Relaxed crystal structures

WB2O5 (P21/c), relaxed in r2SCAN:
{"group": "P2_1/c", "cell": {"a": 4.205, "b": 6.785, "c": 8.99, "beta": 91.72}, "sites": [["W", "4e", -0.0013, 0.1098, 0.3282], ["B", "4e", 0.4737, 0.2726, 0.0763], ["B", "4e", 0.5386, 0.4126, 0.3379], ["O", "4e", 0.2236, 0.4105, 0.0327], ["O", "4e", 0.6658, 0.2819, 0.4519], ["O", "4e", 0.7034, 0.3445, 0.1967], ["O", "4e", 0.318, 0.105, 0.143], ["O", "4e", 0.2012, 0.4021, 0.3209]]}

Al3WO6 (R32), relaxed in r2SCAN:
{"group": "R32", "cell": {"a": 4.974, "c": 25.795}, "sites": [["W", "6c", 0, 0, 0.0437], ["Al", "6c", 0, 0, 0.1971], ["Al", "6c", 0, 0, 0.2989], ["Al", "6c", 0, 0, 0.4487], ["O", "9d", 0.6334, 0, 0], ["O", "18f", 0.2885, -0.0159, 0.249], ["O", "9e", 0.6954, 0, 0.5]]}

Be3WO6 (R3), relaxed in r2SCAN:
{"group": "R3", "cell": {"a": 4.713, "c": 14.146}, "sites": [["W", "3a", 0, 0, 0], ["Be", "9b", 0.6546, -0.0045, 0.1549], ["O", "9b", 0.6826, 0.0091, 0.9368], ["O", "9b", 0.3168, 0.0004, 0.1166]]}

AlWO4 (P-1), relaxed in r2SCAN:
{"group": "P-1", "cell": {"a": 4.512, "b": 5.39, "c": 4.851, "alpha": 88.49, "beta": 91.93, "gamma": 91.48}, "sites": [["W", "2i", -0.0103, 0.144, 0.2783], ["Al", "2i", 0.5074, 0.6382, 0.2363], ["O", "2i", 0.2219, 0.1248, 0.9114], ["O", "2i", 0.7366, 0.1379, 0.5961], ["O", "2i", 0.268, 0.3737, 0.416], ["O", "2i", 0.719, 0.3786, 0.0914]]}

Al2WO6 (P-31m), relaxed in r2SCAN:
{"group": "P-31m", "cell": {"a": 4.753, "c": 4.273}, "sites": [["W", "1a", 0, 0, 0], ["Al", "2d", "1/3", "2/3", 0.5], ["O", "6k", 0.3312, 0, 0.2596]]}

Al2WO6 (P-31m), relaxed in r2SCANh:
{"group": "P-31m", "cell": {"a": 4.74, "c": 4.264}, "sites": [["W", "1a", 0, 0, 0], ["Al", "2d", "1/3", "2/3", 0.5], ["O", "6k", 0.3308, 0, 0.2593]]}

Al12W5O33 (R-3c), relaxed in r2SCAN:
{"group": "R-3c", "cell": {"a": 4.753, "c": 141.256}, "sites": [["W", "6b", 0, 0, 0], ["W", "12c", 0, 0, 0.0302], ["W", "12c", 0, 0, 0.0605], ["Al", "12c", 0, 0, 0.3182], ["Al", "12c", 0, 0, 0.3485], ["Al", "12c", 0, 0, 0.288], ["Al", "12c", 0, 0, 0.3788], ["Al", "12c", 0, 0, 0.2589], ["Al", "12c", 0, 0, 0.4101], ["O", "36f", 0.3312, 0, 0.0079], ["O", "36f", 0.6688, 0.0001, 0.0224], ["O", "36f", 0.3309, -0.0005, 0.0381], ["O", "36f", 0.6692, 0.0016, 0.0526], ["O", "36f", 0.3242, -0.01, 0.0684], ["O", "18e", 0.3093, 0, 0.25]]}

Al12W5O33 (R-3), relaxed in r2SCAN:
{"group": "R-3", "cell": {"a": 4.754, "c": 141.202}, "sites": [["W", "6c", 0, 0, 0.0151], ["W", "6c", 0, 0, 0.0454], ["W", "6c", 0, 0, 0.0756], ["W", "6c", 0, 0, 0.1059], ["W", "6c", 0, 0, 0.1362], ["Al", "6c", 0, 0, 0.3333], ["Al", "6c", 0, 0, 0.3031], ["Al", "6c", 0, 0, 0.3636], ["Al", "6c", 0, 0, 0.2728], ["Al", "6c", 0, 0, 0.3939], ["Al", "6c", 0, 0, 0.2426], ["Al", "6c", 0, 0, 0.4241], ["Al", "6c", 0, 0, 0.2124], ["Al", "6c", 0, 0, 0.4544], ["Al", "6c", 0, 0, 0.1831], ["Al", "6c", 0, 0, 0.4856], ["Al", "6c", 0, 0, 0.1647], ["O", "18f", 0.6688, 0, 0.0073], ["O", "18f", 0.3312, 0, 0.023], ["O", "18f", 0.6688, 0, 0.0375], ["O", "18f", 0.3312, 0, 0.0532], ["O", "18f", 0.6688, 0, 0.0678], ["O", "18f", 0.3312, 0, 0.0835], ["O", "18f", 0.6688, 0.0001, 0.098], ["O", "18f", 0.3309, -0.0005, 0.1138], ["O", "18f", 0.6691, 0.0014, 0.1283], ["O", "18f", 0.324, -0.0092, 0.1441], ["O", "18f", 0.3618, 0.3387, 0.159]]}

Al12W5O33 (C2/m), relaxed in r2SCAN:
{"group": "C2/m", "cell": {"a": 6.373, "b": 6.293, "c": 48.821, "beta": 89.96}, "sites": [["W", "2a", 0, 0, 0], ["Al", "4i", 0.4998, 0, 0.0289], ["Al", "4i", 0.0002, 0, 0.0593], ["W", "4i", 0.5002, 0, 0.088], ["Al", "4i", -0.0003, 0, 0.1175], ["Al", "4i", 0.4968, 0, 0.1468], ["W", "4i", -0.0072, 0, 0.1772], ["Al", "4i", 0.4779, 0, 0.2032], ["Al", "4i", 0.0729, 0, 0.2388], ["Al", "4i", 0.4848, 0, 0.2672], ["Al", "4i", -0.0009, 0, 0.2929], ["W", "4i", 0.5049, 0, 0.3243], ["Al", "4i", 0.0037, 0, 0.3522], ["Al", "4i", 0.4998, 0, 0.3831], ["W", "4i", 0.0002, 0, 0.4117], ["Al", "4i", 0.5002, 0, 0.4409], ["Al", "4i", 0.0002, 0, 0.471], ["W", "2d", 0.5, 0, 0.5], ["O", "4i", 0.3042, 0, 0], ["O", "8j", 0.5, 0.3013, 0.0294], ["O", "4i", 0.3017, 0, 0.0588], ["O", "4i", 0.6982, 0, 0.0588], ["O", "8j", 0.4995, 0.3058, 0.0882], ["O", "4i", 0.3007, 0, 0.1172], ["O", "4i", 0.6969, 0, 0.1176], ["O", "8j", 0.4983, 0.3019, 0.1472], ["O", "4i", 0.3012, 0, 0.175], ["O", "4i", 0.6931, 0, 0.1772], ["O", "8j", 0.5153, 0.3011, 0.206], ["O", "4i", 0.3481, 0, 0.2344], ["O", "8j", 0.513, 0.2993, 0.2634], ["O", "4i", 0.2998, 0, 0.2953], ["O", "4i", 0.6971, 0, 0.2941], ["O", "8j", 0.5002, 0.3055, 0.3234], ["O", "4i", 0.3032, 0, 0.3531], ["O", "4i", 0.7006, 0, 0.3533], ["O", "8j", 0.5012, 0.3013, 0.3824], ["O", "4i", 0.3047, 0, 0.4119], ["O", "4i", 0.6962, 0, 0.4119], ["O", "8j", 0.5003, 0.3013, 0.4412], ["O", "4i", 0.302, 0, 0.4707], ["O", "4i", 0.6983, 0, 0.4707], ["O", "4h", 0.5, 0.3059, 0.5]]}
